Relaxed crystal structures

Ti2Ta2In (I4/mmm), relaxed in r2SCAN:
{"group": "I4/mmm", "cell": {"a": 3.328, "c": 16.447}, "sites": [["Ti", "4e", 0, 0, 0.3921], ["Ta", "4e", 0, 0, 0.202], ["In", "2a", 0, 0, 0]]}

Ti2Ta2In (R-3m), relaxed in r2SCAN:
{"group": "R-3m", "cell": {"a": 4.637, "c": 14.654}, "sites": [["In", "3a", 0, 0, 0], ["Ta", "6c", 0, 0, 0.2016], ["Ti", "6c", 0, 0, 0.4067]]}

Ti2TaPt5 (Ibam), relaxed in r2SCAN:
{"group": "Ibam", "cell": {"a": 5.51, "b": 11.127, "c": 8.203}, "sites": [["Ti", "8j", 0.2045, 0.3547, 0], ["Ta", "4a", 0, 0, 0.25], ["Pt", "4b", 0.5, 0, 0.25], ["Pt", "8g", 0, 0.2419, 0.25], ["Pt", "8j", 0.2172, 0.1069, 0]]}

Ti2TaSi2 (P4/mbm), relaxed in r2SCAN:
{"group": "P4/mbm", "cell": {"a": 6.684, "c": 3.403}, "sites": [["Ti", "4g", 0.1727, 0.6727, 0], ["Ta", "2b", 0, 0, 0.5], ["Si", "4h", 0.3739, 0.8739, 0.5]]}

Ti5Ta2Nb5 (C2/m), relaxed in r2SCAN:
{"group": "C2/m", "cell": {"a": 9.864, "b": 4.61, "c": 9.977, "beta": 110.65}, "sites": [["Ti", "2a", 0, 0, 0], ["Ti", "4i", 0.0841, 0, 0.7561], ["Ti", "4i", 0.1637, 0, 0.5046], ["Ta", "4i", 0.3344, 0, 0.0089], ["Nb", "2d", 0, 0.5, 0.5], ["Nb", "4i", 0.2497, 0, 0.2556], ["Nb", "4i", 0.411, 0, 0.7528]]}
